Relaxed structures from a DFT study of Mo(N(CH3)2)(NH2) adsorbed on Mo/N-terminated β-Mo2N(001)

They can include metastable forms and reference structures, such as a clean host or a free molecule. Learned potentials proposed many of the starting structures, and made any amorphous part.

A slab (C2H8Mo73N38), relaxed in rev-vdW-DF2 with the first 72 atoms held:
121
Lattice="12.0037 0 0 -3.0009 9.0027 0 0 0 27.5" pbc="T T F"
Mo 1.511 1.5 6
Mo 7.512 1.5 6
Mo -1.49 4.501 6
Mo 4.511 4.501 6
Mo 1.51 7.502 6
Mo 7.512 7.502 6
N 0.01 0 6.094
N 6.012 0 6.094
N 3.011 3.001 6.094
N 9.013 3.001 6.094
N 0.01 6.002 6.094
N 6.012 6.002 6.094
Mo 4.511 1.5 6.189
Mo 10.513 1.5 6.189
Mo 1.511 4.501 6.189
Mo 7.512 4.501 6.189
Mo -1.49 7.502 6.189
Mo 4.511 7.502 6.189
Mo 3.011 0 7.997
Mo 9.013 0 7.997
Mo 0.01 3.001 7.997
Mo 6.012 3.001 7.997
Mo 3.011 6.002 7.997
Mo 9.013 6.002 7.997
N 1.511 1.5 8.091
N 7.512 1.5 8.091
N -1.49 4.501 8.091
N 4.511 4.501 8.091
N 1.51 7.502 8.091
N 7.512 7.502 8.091
Mo 0.01 0 8.185
Mo 6.012 0 8.185
Mo 3.011 3.001 8.185
Mo 9.013 3.001 8.185
Mo 0.01 6.002 8.185
Mo 6.012 6.002 8.185
Mo 4.511 1.5 9.993
Mo 10.513 1.5 9.993
Mo 1.511 4.501 9.993
Mo 7.512 4.501 9.993
Mo -1.49 7.502 9.993
Mo 4.511 7.502 9.993
N 3.011 0 10.088
N 9.013 0 10.088
N 0.01 3.001 10.088
N 6.012 3.001 10.088
N 3.011 6.002 10.088
N 9.013 6.002 10.088
Mo 1.511 1.5 10.182
Mo 7.512 1.5 10.182
Mo -1.49 4.501 10.182
Mo 4.511 4.501 10.182
Mo 1.51 7.502 10.182
Mo 7.512 7.502 10.182
Mo 0.01 0 11.99
Mo 6.012 0 11.99
Mo 3.011 3.001 11.99
Mo 9.013 3.001 11.99
Mo 0.01 6.002 11.99
Mo 6.012 6.002 11.99
N 4.511 1.5 12.084
N 10.513 1.5 12.084
N 1.511 4.501 12.084
N 7.512 4.501 12.084
N -1.49 7.502 12.084
N 4.511 7.502 12.084
Mo 3.011 0 12.178
Mo 9.013 0 12.178
Mo 0.01 3.001 12.178
Mo 6.012 3.001 12.178
Mo 3.011 6.002 12.178
Mo 9.013 6.002 12.178
N 0.009 0.001 14.047
N 9.014 2.998 14.048
N -0.005 6.018 14.043
N 6.025 5.982 14.047
Mo 1.504 1.523 14.128
Mo 7.511 1.479 14.146
N 3 3.009 14.067
Mo -1.502 4.51 14.148
Mo 1.528 7.504 14.127
Mo 7.525 7.493 14.149
N 3.023 8.994 14.066
Mo 4.519 1.503 14.235
Mo 1.517 4.515 14.249
Mo 4.493 4.497 14.153
Mo 4.506 7.488 14.249
Mo 10.513 1.501 14.251
Mo 7.561 4.539 14.251
Mo -1.537 7.465 14.252
Mo 9.013 0.005 15.985
Mo 0.012 2.998 15.979
Mo 6.043 3.023 16.012
Mo 9.067 3.007 16.043
Mo 0.007 5.951 16.031
Mo 3.011 5.997 15.98
Mo 9.013 6.003 15.981
Mo 6.001 6.054 16.035
Mo 8.958 8.988 16.041
Mo 3.143 2.901 16.13
Mo -0.031 8.983 16.055
Mo 5.882 0.126 16.161
N 1.45 1.516 16.235
N 1.516 7.444 16.234
N 7.583 1.489 16.273
N -1.495 4.511 16.341
N 4.518 4.555 16.291
N 7.512 7.489 16.341
Mo 4.532 1.45 17.816
N 5.955 2.912 18.184
N 3.047 0.031 18.286
H 1.546 1.514 18.608
H 6.862 2.642 18.583
H 5.667 3.808 18.594
H 1.427 7.436 18.584
H -0.291 7.014 18.887
H -1.985 8.831 18.909
C 1.861 0.542 19.004
C 0.479 7.808 18.987
H 2.085 0.649 20.082
H 0.605 8.011 20.067

A slab (C2H8Mo73N38), relaxed in rev-vdW-DF2 with the first 72 atoms held:
121
Lattice="12.0037 0 0 -3.0009 9.0027 0 0 0 27.5" pbc="T T F"
Mo 1.511 1.5 6
Mo 7.512 1.5 6
Mo -1.49 4.501 6
Mo 4.511 4.501 6
Mo 1.51 7.502 6
Mo 7.512 7.502 6
N 0.01 0 6.094
N 6.012 0 6.094
N 3.011 3.001 6.094
N 9.013 3.001 6.094
N 0.01 6.002 6.094
N 6.012 6.002 6.094
Mo 4.511 1.5 6.189
Mo 10.513 1.5 6.189
Mo 1.511 4.501 6.189
Mo 7.512 4.501 6.189
Mo -1.49 7.502 6.189
Mo 4.511 7.502 6.189
Mo 3.011 0 7.997
Mo 9.013 0 7.997
Mo 0.01 3.001 7.997
Mo 6.012 3.001 7.997
Mo 3.011 6.002 7.997
Mo 9.013 6.002 7.997
N 1.511 1.5 8.091
N 7.512 1.5 8.091
N -1.49 4.501 8.091
N 4.511 4.501 8.091
N 1.51 7.502 8.091
N 7.512 7.502 8.091
Mo 0.01 0 8.185
Mo 6.012 0 8.185
Mo 3.011 3.001 8.185
Mo 9.013 3.001 8.185
Mo 0.01 6.002 8.185
Mo 6.012 6.002 8.185
Mo 4.511 1.5 9.993
Mo 10.513 1.5 9.993
Mo 1.511 4.501 9.993
Mo 7.512 4.501 9.993
Mo -1.49 7.502 9.993
Mo 4.511 7.502 9.993
N 3.011 0 10.088
N 9.013 0 10.088
N 0.01 3.001 10.088
N 6.012 3.001 10.088
N 3.011 6.002 10.088
N 9.013 6.002 10.088
Mo 1.511 1.5 10.182
Mo 7.512 1.5 10.182
Mo -1.49 4.501 10.182
Mo 4.511 4.501 10.182
Mo 1.51 7.502 10.182
Mo 7.512 7.502 10.182
Mo 0.01 0 11.99
Mo 6.012 0 11.99
Mo 3.011 3.001 11.99
Mo 9.013 3.001 11.99
Mo 0.01 6.002 11.99
Mo 6.012 6.002 11.99
N 4.511 1.5 12.084
N 10.513 1.5 12.084
N 1.511 4.501 12.084
N 7.512 4.501 12.084
N -1.49 7.502 12.084
N 4.511 7.502 12.084
Mo 3.011 0 12.178
Mo 9.013 0 12.178
Mo 0.01 3.001 12.178
Mo 6.012 3.001 12.178
Mo 3.011 6.002 12.178
Mo 9.013 6.002 12.178
N 9.008 3.006 14.021
N 5.996 6.018 14.044
N -2.994 9 14.028
N 6.015 0.004 14.053
Mo 7.491 1.542 14.07
N 3.008 2.998 14.063
N 0.02 5.988 14.064
Mo 7.547 7.486 14.062
Mo 1.476 1.487 14.17
Mo 10.557 1.544 14.246
Mo 4.491 4.522 14.161
Mo 7.509 4.521 14.248
Mo 10.51 4.458 14.173
Mo 4.436 7.441 14.23
Mo 1.53 7.488 14.17
Mo 4.53 1.519 14.262
Mo 1.54 4.523 14.257
Mo -1.491 7.482 14.254
Mo 5.999 3.012 15.968
Mo 3.019 6.017 15.996
Mo 5.988 5.963 16.04
Mo 9.012 6.012 15.959
Mo 0.034 9 15.97
Mo 0.035 0.054 16.142
Mo -0.078 2.909 16.061
Mo 3.039 3.003 16.057
Mo 9.071 3.019 16.12
Mo 0 6.035 16.055
Mo 2.969 8.985 16.056
N 7.445 1.524 16.192
N 7.509 7.455 16.171
Mo 9.133 0.129 16.296
N 1.577 1.509 16.298
N -1.469 4.553 16.325
N 4.487 4.512 16.358
N 1.508 7.486 16.365
Mo 10.261 1.249 17.93
N 8.939 2.838 18.288
N 8.91 8.959 18.34
H 7.83 7.131 18.493
H 7.977 2.647 18.595
H 1.126 1.658 18.743
H 9.29 3.65 18.807
H 9.579 7.015 18.899
H 1.921 0.086 19.035
C 8.671 7.65 18.971
C 0.962 0.637 19.114
H 8.438 7.774 20.046
H 0.688 0.683 20.185

A slab (C2H8Mo73N38), relaxed in rev-vdW-DF2 with the first 72 atoms held:
121
Lattice="12.0037 0 0 -3.0009 9.0027 0 0 0 27.5" pbc="T T F"
Mo 1.511 1.5 6
Mo 7.512 1.5 6
Mo -1.49 4.501 6
Mo 4.511 4.501 6
Mo 1.51 7.502 6
Mo 7.512 7.502 6
N 0.01 0 6.094
N 6.012 0 6.094
N 3.011 3.001 6.094
N 9.013 3.001 6.094
N 0.01 6.002 6.094
N 6.012 6.002 6.094
Mo 4.511 1.5 6.189
Mo 10.513 1.5 6.189
Mo 1.511 4.501 6.189
Mo 7.512 4.501 6.189
Mo -1.49 7.502 6.189
Mo 4.511 7.502 6.189
Mo 3.011 0 7.997
Mo 9.013 0 7.997
Mo 0.01 3.001 7.997
Mo 6.012 3.001 7.997
Mo 3.011 6.002 7.997
Mo 9.013 6.002 7.997
N 1.511 1.5 8.091
N 7.512 1.5 8.091
N -1.49 4.501 8.091
N 4.511 4.501 8.091
N 1.51 7.502 8.091
N 7.512 7.502 8.091
Mo 0.01 0 8.185
Mo 6.012 0 8.185
Mo 3.011 3.001 8.185
Mo 9.013 3.001 8.185
Mo 0.01 6.002 8.185
Mo 6.012 6.002 8.185
Mo 4.511 1.5 9.993
Mo 10.513 1.5 9.993
Mo 1.511 4.501 9.993
Mo 7.512 4.501 9.993
Mo -1.49 7.502 9.993
Mo 4.511 7.502 9.993
N 3.011 0 10.088
N 9.013 0 10.088
N 0.01 3.001 10.088
N 6.012 3.001 10.088
N 3.011 6.002 10.088
N 9.013 6.002 10.088
Mo 1.511 1.5 10.182
Mo 7.512 1.5 10.182
Mo -1.49 4.501 10.182
Mo 4.511 4.501 10.182
Mo 1.51 7.502 10.182
Mo 7.512 7.502 10.182
Mo 0.01 0 11.99
Mo 6.012 0 11.99
Mo 3.011 3.001 11.99
Mo 9.013 3.001 11.99
Mo 0.01 6.002 11.99
Mo 6.012 6.002 11.99
N 4.511 1.5 12.084
N 10.513 1.5 12.084
N 1.511 4.501 12.084
N 7.512 4.501 12.084
N -1.49 7.502 12.084
N 4.511 7.502 12.084
Mo 3.011 0 12.178
Mo 9.013 0 12.178
Mo 0.01 3.001 12.178
Mo 6.012 3.001 12.178
Mo 3.011 6.002 12.178
Mo 9.013 6.002 12.178
N 6.015 0.002 14.028
N 9.028 2.985 14.044
N 6.016 5.997 14.021
Mo 7.477 1.517 14.062
N 3 3.015 14.064
N 0.013 6.005 14.063
Mo 7.533 7.461 14.07
N -2.995 8.999 14.053
Mo 1.491 1.514 14.17
Mo 10.589 1.562 14.23
Mo -1.47 4.481 14.161
Mo 4.515 4.544 14.173
Mo 7.516 4.481 14.248
Mo 1.545 7.515 14.17
Mo 4.468 7.459 14.247
Mo 4.512 1.521 14.254
Mo 1.481 4.479 14.257
Mo -1.509 7.484 14.262
Mo 2.987 0.003 15.97
Mo 0.002 2.986 15.996
Mo 6.012 2.991 15.958
Mo 9.037 3.04 16.04
Mo 9.025 5.991 15.968
Mo 0.052 0.018 16.056
Mo 3.021 2.968 16.055
Mo -0.018 6.001 16.057
Mo 5.954 5.983 16.119
Mo 3.099 6.093 16.061
Mo 2.986 8.949 16.142
N 7.515 1.548 16.17
N 7.579 7.479 16.192
N 4.49 4.45 16.325
N 1.444 7.494 16.298
Mo 5.892 8.874 16.296
N 1.513 1.516 16.365
N -1.466 4.491 16.358
Mo 4.765 7.753 17.93
N 6.117 0.044 18.34
N 6.086 6.164 18.288
H 7.2 1.87 18.493
H 7.048 6.354 18.595
H 1.899 7.346 18.747
H 5.735 5.351 18.806
H 5.451 1.99 18.9
C 6.358 1.353 18.971
H 1.101 8.918 19.032
C 2.06 8.367 19.115
H 6.592 1.229 20.046
H 2.333 8.325 20.186
